Relaxed structures from a DFT study of the (21-33) twin boundary in WC-type MoP

They can include metastable forms and reference structures, such as a clean host or a free molecule. Learned potentials proposed many of the starting structures, and made any amorphous part.

One form of the boundary (32 Mo and 32 P atoms), relaxed in r2SCAN:
64
Lattice="4.5373 0 0 1.1534 8.4816 0 0 0 24.516" pbc="T T T"
P 1.786 0.178 0.328
Mo 5.206 7.758 0.45
P 2.907 3.116 1.078
Mo 0.639 2.168 1.159
P 4.091 6.07 1.824
Mo 1.816 5.158 1.959
P 4.09 0.493 2.608
Mo 2.985 8.07 2.727
P 0.658 3.438 3.218
Mo 2.946 2.457 3.419
P 1.896 6.387 4.13
Mo 4.099 5.443 4.202
Mo 5.231 8.338 4.966
P 1.795 0.701 5.057
Mo 0.634 2.742 5.449
P 2.876 3.794 5.503
P 5.088 6.213 6.451
Mo 2.868 7.127 6.685
P 4.008 3.308 7.439
Mo 1.7 4.318 7.604
P 2.826 0.406 7.993
Mo 0.524 1.291 8.175
P 2.88 6.016 8.835
Mo 5.146 6.912 8.93
P 1.641 3.008 9.618
Mo 3.93 3.97 9.76
P 0.531 0.102 10.331
Mo 2.796 1.021 10.44
P 5.088 5.676 11.062
Mo 2.812 6.596 11.208
P 3.902 2.734 11.852
Mo 1.641 3.656 11.979
P 3.905 8.304 12.586
Mo 0.485 0.723 12.708
P 2.784 5.366 13.336
Mo 5.052 6.314 13.417
P 1.599 2.411 14.082
Mo 3.875 3.324 14.217
P 1.601 7.989 14.866
Mo 2.705 0.411 14.985
P 5.033 5.044 15.476
Mo 2.744 6.025 15.677
P 3.795 2.095 16.388
Mo 1.592 3.038 16.46
Mo 0.46 0.143 17.224
P 3.896 7.78 17.315
Mo 5.057 5.739 17.707
P 2.815 4.688 17.761
P 0.602 2.268 18.71
Mo 2.823 1.354 18.943
P 1.682 5.173 19.697
Mo 3.991 4.164 19.862
P 2.865 8.075 20.251
Mo 5.167 7.19 20.433
P 2.81 2.466 21.093
Mo 0.544 1.57 21.188
P 4.049 5.474 21.876
Mo 1.76 4.512 22.018
P 5.16 8.379 22.589
Mo 2.895 7.461 22.698
P 0.602 2.806 23.32
Mo 2.879 1.885 23.466
P 1.789 5.748 24.11
Mo 4.049 4.825 24.237

One form of the boundary (66 Mo and 66 P atoms), relaxed in r2SCAN:
132
Lattice="9.0747 0 0 1.1534 8.4816 0 0 0 25.3219" pbc="T T T"
P 1.735 0.086 0.311
P 6.262 0.094 0.349
Mo 5.15 7.639 0.445
Mo 9.685 7.649 0.459
P 2.87 3.004 1.055
P 7.398 2.999 1.096
Mo 0.587 2.084 1.161
Mo 5.136 2.092 1.183
P 4.053 5.925 1.803
P 8.556 5.962 1.834
Mo 1.761 5.037 1.924
Mo 6.306 5.027 1.968
P 8.544 0.402 2.55
P 4.027 0.398 2.572
Mo 2.906 7.918 2.655
Mo 7.445 7.958 2.728
P 0.584 3.367 3.243
P 5.18 3.319 3.311
Mo 2.915 2.423 3.426
Mo 7.439 2.372 3.476
P 1.831 6.2 4.058
P 6.352 6.254 4.132
Mo 4.053 5.333 4.19
Mo 8.553 5.365 4.209
P 1.711 0.69 4.669
Mo 9.707 8.107 4.863
Mo 5.166 8.261 4.928
P 6.293 0.594 5.044
Mo 0.629 2.831 5.521
Mo 5.093 2.679 5.588
P 2.781 3.927 5.631
P 7.396 3.761 5.661
Mo 2.829 1.603 6.625
P 0.411 0.747 6.655
P 9.67 6.287 6.801
P 5.207 6.414 6.795
Mo 7.497 7.286 6.969
Mo 2.922 7.281 7.052
P 4.112 3.427 7.717
P 8.609 3.475 7.71
Mo 1.768 4.38 7.856
Mo 6.316 4.439 7.852
P 7.372 0.53 8.452
P 2.87 0.426 8.608
Mo 5.145 1.447 8.645
Mo 0.544 1.469 8.797
P 2.901 6.091 9.173
P 7.475 6.117 9.169
Mo 5.208 6.96 9.303
Mo 9.713 7.006 9.32
P 6.264 3.14 9.948
P 1.758 3.192 10.024
Mo 4.014 4.09 10.094
Mo 8.549 4.08 10.103
P 5.105 0.207 10.731
P 0.55 0.173 10.793
Mo 2.834 1.146 10.912
Mo 7.375 1.128 10.869
P 5.141 5.774 11.463
P 9.674 5.774 11.454
Mo 2.868 6.686 11.596
Mo 7.404 6.698 11.581
P 8.508 2.842 12.22
P 3.973 2.867 12.239
Mo 6.249 3.765 12.338
Mo 1.704 3.776 12.381
P 3.966 8.387 13.009
P 8.493 8.395 12.972
Mo 0.543 0.833 13.12
Mo 5.078 0.843 13.106
P 7.358 5.478 13.716
P 2.83 5.482 13.757
Mo 5.092 6.39 13.844
Mo 9.641 6.397 13.822
P 1.672 2.52 14.495
P 6.175 2.556 14.464
Mo 8.467 3.445 14.585
Mo 3.922 3.455 14.629
P 1.684 8.08 15.211
P 6.201 8.084 15.233
Mo 7.322 0.564 15.316
Mo 2.783 0.524 15.389
P 9.644 5.114 15.904
P 5.048 5.163 15.972
Mo 2.789 6.11 16.137
Mo 7.313 6.059 16.087
P 8.397 2.281 16.719
P 3.876 2.228 16.793
Mo 1.675 3.116 16.87
Mo 6.175 3.149 16.851
P 8.517 7.792 17.33
Mo 0.521 0.375 17.524
Mo 5.062 0.22 17.589
P 3.935 7.887 17.705
Mo 9.599 5.651 18.182
Mo 5.135 5.802 18.249
P 7.447 4.555 18.292
P 2.832 4.72 18.322
Mo 7.399 6.879 19.286
P 9.817 7.735 19.316
P 5.021 2.067 19.456
P 0.558 2.194 19.462
Mo 2.731 1.196 19.63
Mo 7.306 1.2 19.713
P 1.619 5.007 20.371
P 6.116 5.055 20.377
Mo 3.912 4.043 20.513
Mo 8.46 4.102 20.517
P 2.856 7.952 21.113
Mo 5.083 7.034 21.306
P 7.358 8.056 21.269
Mo 9.685 7.013 21.458
P 2.753 2.364 21.83
P 7.327 2.39 21.834
Mo 0.515 1.475 21.981
Mo 5.021 1.521 21.964
P 3.964 5.341 22.609
P 8.47 5.289 22.685
Mo 1.679 4.402 22.764
Mo 6.214 4.391 22.755
P 5.123 8.274 23.392
Mo 2.853 7.354 23.53
P 9.678 8.308 23.454
Mo 7.394 7.336 23.573
P 0.554 2.708 24.115
P 5.087 2.707 24.124
Mo 2.824 1.783 24.242
Mo 7.36 1.795 24.257
P 1.72 5.64 24.881
P 6.255 5.615 24.899
Mo 3.979 4.716 24.999
Mo 8.524 4.705 25.042

One form of the boundary (32 Mo and 32 P atoms), relaxed in r2SCAN:
64
Lattice="4.5373 0 0 1.1534 8.4816 0 0 0 24.5752" pbc="T T T"
P 2.299 7.124 0.28
Mo 4.57 6.21 0.382
P 2.321 1.59 1.032
Mo 4.582 0.662 1.15
P 3.467 4.51 1.753
Mo 1.203 3.609 1.881
P 4.606 7.447 2.523
Mo 2.331 6.492 2.642
P 4.59 1.936 3.228
Mo 2.349 1.019 3.381
Mo 3.407 3.872 4.096
P 1.183 4.772 4.07
P 2.421 7.774 4.741
Mo 4.674 6.766 4.899
Mo 4.547 1.369 5.491
P 2.178 2.47 5.677
P 1.073 7.805 6.804
Mo 2.221 0.206 6.92
P 4.638 4.892 7.162
Mo 2.34 5.845 7.396
P 3.509 1.986 7.973
Mo 1.201 2.871 8.076
P 3.395 7.459 8.916
Mo 1.148 8.445 9.071
P 2.314 4.566 9.476
Mo 4.594 5.483 9.637
P 1.174 1.673 10.303
Mo 3.427 2.572 10.402
P 1.127 7.174 11.101
Mo 3.398 8.129 11.232
P 4.537 4.272 11.777
Mo 2.273 5.186 11.906
P 3.392 1.358 12.568
Mo 1.12 2.272 12.67
P 3.37 6.891 13.32
Mo 1.109 7.819 13.437
P 2.224 3.972 14.04
Mo 4.488 4.872 14.169
P 1.085 1.035 14.81
Mo 3.36 1.99 14.93
P 1.101 6.546 15.516
Mo 3.342 7.463 15.669
P 4.508 3.71 16.358
Mo 2.284 4.61 16.384
P 3.27 0.707 17.028
Mo 1.016 1.715 17.186
Mo 1.144 7.112 17.778
P 3.512 6.012 17.965
P 4.618 0.677 19.091
Mo 3.47 8.275 19.208
P 1.053 3.589 19.45
Mo 3.351 2.637 19.684
P 2.182 6.496 20.261
Mo 4.49 5.611 20.363
P 2.296 1.023 21.204
Mo 0.005 0.037 21.359
P 3.376 3.915 21.763
Mo 1.097 2.999 21.924
P 4.517 6.808 22.591
Mo 2.263 5.91 22.69
P 4.564 1.307 23.388
Mo 2.292 0.352 23.519
P 1.154 4.21 24.065
Mo 3.418 3.296 24.194

One form of the boundary (32 Mo and 32 P atoms), relaxed in r2SCAN:
64
Lattice="4.5373 0 0 1.1534 8.4816 0 0 0 24.5748" pbc="T T T"
Mo 3.994 7.537 0.068
P 1.722 2.883 0.729
Mo 3.994 1.969 0.831
P 2.898 5.832 1.481
Mo 5.159 4.904 1.599
P 2.89 0.27 2.202
Mo 1.78 7.851 2.331
P 4.029 3.207 2.972
Mo 1.754 2.251 3.091
P 5.167 6.177 3.677
Mo 2.926 5.26 3.831
P 0.606 0.532 4.52
Mo 3.984 8.113 4.546
P 1.844 3.534 5.189
Mo 4.098 2.526 5.347
Mo 5.124 5.61 5.94
P 2.755 6.711 6.126
P 0.496 3.563 7.252
Mo 2.798 4.447 7.369
P 4.061 0.651 7.611
Mo 1.763 1.604 7.845
P 4.086 6.226 8.422
Mo 1.778 7.111 8.525
P 2.818 3.218 9.365
Mo 0.572 4.204 9.52
P 1.738 0.325 9.925
Mo 4.017 1.242 10.086
P 1.75 5.913 10.752
Mo 4.004 6.812 10.851
P 0.55 2.933 11.55
Mo 2.822 3.888 11.681
P 3.96 0.031 12.226
Mo 1.696 0.944 12.355
P 3.969 5.598 13.016
Mo 1.697 6.512 13.119
P 2.793 2.65 13.769
Mo 0.532 3.578 13.886
P 2.801 8.212 14.489
Mo 3.911 0.631 14.618
P 1.662 5.275 15.259
Mo 3.936 6.23 15.378
P 0.524 2.304 15.965
Mo 2.765 3.222 16.118
Mo 1.707 0.368 16.833
P 5.084 7.95 16.807
P 3.846 4.948 17.477
Mo 1.593 5.955 17.634
Mo 0.567 2.872 18.227
P 2.936 1.771 18.413
P 5.195 4.918 19.54
Mo 2.893 4.035 19.656
P 1.63 7.831 19.899
Mo 3.928 6.878 20.132
P 1.605 2.256 20.71
Mo 3.913 1.37 20.812
P 2.873 5.264 21.652
Mo 0.582 4.278 21.807
P 3.953 8.156 22.212
Mo 1.674 7.24 22.373
P 3.94 2.568 23.039
Mo 1.687 1.67 23.139
P 5.14 5.549 23.837
Mo 2.869 4.594 23.968
P 1.731 8.451 24.514

One form of the boundary (62 Mo and 62 P atoms), relaxed in r2SCAN:
124
Lattice="9.0747 0 0 -3.3839 8.4816 0 0 0 23.9865" pbc="T T T"
P 1.683 0.21 0.278
P 6.216 0.224 0.296
Mo 0.565 7.794 0.406
Mo 5.103 7.791 0.403
P 2.816 3.177 1.065
P 7.354 3.164 1.065
Mo 0.545 2.217 1.175
Mo 5.085 2.236 1.181
P 3.972 6.101 1.732
P -0.562 6.101 1.761
Mo 1.7 5.187 1.9
Mo 6.237 5.17 1.909
P 3.998 0.521 2.58
P 8.541 0.5 2.566
Mo -1.638 8.112 2.675
Mo 2.896 8.096 2.679
P 0.566 3.47 3.248
P 5.127 3.445 3.319
Mo 2.812 2.464 3.406
Mo 7.345 2.465 3.444
Mo -0.504 5.48 4.126
Mo 4.024 5.576 4.068
P 1.801 6.417 4.064
P 6.355 6.42 4.082
Mo 0.586 8.327 4.89
Mo 5.111 8.354 4.895
P 1.675 0.766 5.008
P 6.174 0.831 4.959
P 2.96 3.824 5.364
P 7.439 3.752 5.438
Mo 0.6 2.882 5.592
P 0.515 6.126 6.295
P 5.049 6.137 6.252
Mo -1.707 7.105 6.508
Mo 2.837 7.119 6.502
P 4.163 3.246 7.07
Mo 6.24 4.35 7.334
Mo 1.73 4.305 7.387
P 7.505 0.426 7.61
P 2.96 0.338 7.681
Mo 0.69 1.238 7.781
Mo 5.183 1.238 7.855
P -1.614 5.937 8.593
P 2.955 5.978 8.592
Mo 0.657 6.851 8.697
Mo 5.208 6.895 8.673
P 1.684 2.927 9.293
P 6.311 2.972 9.277
Mo 4.016 3.913 9.444
Mo -0.499 3.944 9.465
P 0.651 0.079 10.017
P 5.184 0.071 10.022
Mo 2.903 0.986 10.136
Mo 7.458 1.002 10.11
P 0.62 5.616 10.814
P 5.17 5.631 10.787
Mo 2.897 6.546 10.949
Mo -1.646 6.554 10.941
P -0.526 2.708 11.538
P 4.016 2.69 11.534
Mo 1.75 3.616 11.663
Mo 6.278 3.624 11.66
P -0.526 8.258 12.289
P 4.008 8.271 12.271
Mo 0.588 0.691 12.396
Mo 5.126 0.687 12.399
P -1.663 5.317 13.058
P 2.875 5.304 13.059
Mo 0.606 6.246 13.174
Mo 5.146 6.265 13.168
P 1.719 2.381 13.726
P 6.253 2.381 13.754
Mo -0.546 3.312 13.902
Mo 3.991 3.295 13.893
P -2.85 7.981 14.56
P 1.693 7.961 14.573
Mo 2.794 0.386 14.672
Mo 7.329 0.369 14.669
P 5.124 5.012 15.241
P 0.564 5.037 15.313
Mo -1.654 6.017 15.438
Mo 2.879 6.018 15.399
P -0.665 2.062 16.075
P 3.89 2.065 16.057
Mo 1.666 2.905 16.061
Mo 6.195 3.002 16.119
Mo 0.58 0.127 16.888
Mo 5.105 0.154 16.884
P -0.483 7.651 16.952
P 4.016 7.716 17.001
P -1.748 4.73 17.432
P 2.731 4.657 17.357
Mo 5.091 5.6 17.586
P 0.642 2.344 18.245
P 5.176 2.356 18.289
Mo 2.854 1.363 18.495
Mo 7.398 1.377 18.501
P 1.528 5.235 19.063
Mo -0.55 4.132 19.327
Mo 3.96 4.177 19.38
P -1.814 8.056 19.604
P 2.73 8.143 19.674
Mo 0.508 7.244 19.849
Mo 5.001 7.243 19.774
P 2.736 2.504 20.585
P 7.305 2.544 20.586
Mo 0.483 1.587 20.667
Mo 5.033 1.631 20.691
P -0.62 5.509 21.27
P 4.006 5.554 21.286
Mo 1.675 4.569 21.437
Mo 6.19 4.537 21.458
P 0.507 8.41 22.015
P 5.04 8.403 22.011
Mo -1.767 7.48 22.103
Mo 2.787 7.496 22.129
P 0.521 2.851 22.78
P 5.07 2.866 22.808
Mo 2.794 1.936 22.942
Mo 7.337 1.927 22.934
P 1.674 5.791 23.527
P 6.216 5.774 23.531
Mo -0.587 4.858 23.653
Mo 3.941 4.865 23.656

The cleaved cell (32 Mo and 32 P atoms, net moment 0.1 μB), relaxed in r2SCAN:
64
Lattice="4.5373 0 0 1.1534 8.4816 0 0 0 37.516" pbc="T T F"
P 5.116 6.255 6.973
Mo 2.831 7.175 7.308
P 3.96 3.341 7.705
Mo 1.636 4.311 8.015
P 2.797 0.54 8.347
Mo 0.512 1.371 8.706
P 2.823 5.967 9.275
Mo 5.101 6.936 9.387
P 1.671 3.02 10.016
Mo 3.948 3.958 10.132
P 0.525 0.122 10.753
Mo 2.809 1.024 10.867
P 5.073 5.677 11.479
Mo 2.805 6.609 11.645
P 3.914 2.737 12.255
Mo 1.643 3.668 12.393
P 3.908 8.312 13.007
Mo 0.488 0.728 13.14
P 2.782 5.373 13.754
Mo 5.055 6.317 13.84
P 1.611 2.419 14.501
Mo 3.887 3.33 14.627
P 1.609 7.991 15.29
Mo 2.715 0.415 15.406
P 5.04 5.049 15.899
Mo 2.75 6.028 16.1
P 3.81 2.1 16.804
Mo 1.607 3.044 16.877
Mo 0.473 0.147 17.644
P 3.909 7.781 17.736
Mo 5.073 5.742 18.128
P 2.832 4.689 18.184
P 0.617 2.264 19.132
Mo 2.834 1.349 19.367
P 1.691 5.166 20.118
Mo 4.002 4.155 20.286
P 2.875 8.07 20.676
Mo 5.176 7.184 20.854
P 2.824 2.459 21.519
Mo 0.555 1.563 21.615
P 4.065 5.47 22.294
Mo 1.772 4.506 22.443
P 5.167 8.376 23.009
Mo 2.903 7.456 23.118
P 0.609 2.803 23.749
Mo 2.886 1.886 23.893
P 1.798 5.741 24.538
Mo 4.054 4.822 24.656
P 1.778 0.178 25.275
Mo 5.205 7.738 25.369
P 2.907 3.126 26.028
Mo 0.643 2.184 26.107
P 4.081 6.053 26.778
Mo 1.827 5.161 26.908
P 4.062 0.495 27.484
Mo 2.96 8.028 27.635
P 0.661 3.447 28.219
Mo 2.945 2.469 28.374
Mo 4.048 5.393 29.076
P 1.797 6.305 29.207
Mo 5.277 8.418 29.722
P 1.864 0.716 29.945
Mo 0.683 2.776 30.426
P 2.98 3.736 30.543
